Relaxed surfaces of YB6 (Pm-3m)

Miller indices refer to the conventional cell with roughly a = 4.1 Å. A slab's termination, or an adsorbate's site, needn't be the most stable one. Unless it was free, the lattice is the bulk crystal's, which may come from another functional.

A (111) slab with C added as an adsorbate (24 B, 1 C and 4 Y atoms), relaxed in RPBE with the first 14 atoms held:
29
Lattice="5.8338 0 0 2.9169 5.0523 0 0 0 23.3921" pbc="T T F"
B 5.834 0.935 6.534
B 3.726 4.585 6.534
B 7.941 4.585 6.534
Y 2.917 1.684 7.163
B 5.834 2.365 7.296
B 4.965 3.87 7.296
B 6.702 3.87 7.296
B 4.957 2.862 8.761
B 6.71 2.862 8.761
B 5.834 4.38 8.761
Y 0 0 9.359
B 2.917 0.663 9.73
B 2.033 2.195 9.73
B 3.801 2.195 9.73
B 2.023 1.134 11.132
B 3.789 1.176 11.186
B 2.877 2.701 11.194
Y 5.777 3.267 11.455
B 0.861 0.451 12.082
B 4.951 0.515 12.175
B 2.855 4.03 12.225
B 5.973 1.102 13.506
B 3.871 4.593 13.621
Y 2.857 1.799 13.769
B 7.883 4.801 13.804
B 6.016 2.533 14.191
B 5.37 4.043 14.233
C 6.657 5.049 14.898
B 6.836 3.623 15.022

A (111) slab (24 B and 4 Y atoms), relaxed in RPBE with the first 14 atoms held:
28
Lattice="5.8338 0 0 2.9169 5.0523 0 0 0 23.3921" pbc="T T F"
B 5.834 0.935 6.534
B 3.726 4.585 6.534
B 7.941 4.585 6.534
Y 2.917 1.684 7.163
B 5.834 2.365 7.296
B 4.965 3.87 7.296
B 6.702 3.87 7.296
B 4.957 2.862 8.761
B 6.71 2.862 8.761
B 5.834 4.38 8.761
Y 0 0 9.359
B 2.917 0.663 9.73
B 2.033 2.195 9.73
B 3.801 2.195 9.73
B 2.033 1.175 11.164
B 3.802 1.174 11.16
B 2.921 2.706 11.16
Y 5.834 3.368 11.538
B 0.876 0.509 12.136
B 4.957 0.506 12.128
B 2.92 4.04 12.129
B 5.827 0.997 13.599
B 7.875 4.542 13.587
B 3.781 4.553 13.598
Y 2.951 1.703 13.732
B 6.635 3.825 14.347
B 5.815 2.427 14.365
B 5.013 3.828 14.364

A (111) slab with O added as an adsorbate (24 B, 1 O and 4 Y atoms), relaxed in RPBE with the first 14 atoms held:
29
Lattice="5.8338 0 0 2.9169 5.0523 0 0 0 23.3921" pbc="T T F"
B 5.834 0.935 6.534
B 3.726 4.585 6.534
B 7.941 4.585 6.534
Y 2.917 1.684 7.163
B 5.834 2.365 7.296
B 4.965 3.87 7.296
B 6.702 3.87 7.296
B 4.957 2.862 8.761
B 6.71 2.862 8.761
B 5.834 4.38 8.761
Y 0 0 9.359
B 2.917 0.663 9.73
B 2.033 2.195 9.73
B 3.801 2.195 9.73
B 2.034 1.174 11.159
B 3.796 1.176 11.168
B 2.915 2.702 11.162
Y 5.815 3.379 11.546
B 0.872 0.508 12.119
B 4.96 0.505 12.123
B 2.911 4.039 12.125
B 5.835 1.003 13.574
B 3.824 4.529 13.572
B 7.885 4.558 13.578
Y 2.92 1.639 13.868
B 5.057 3.826 14.408
B 5.827 2.357 14.549
B 6.711 3.892 14.555
O 7.106 2.638 15.282
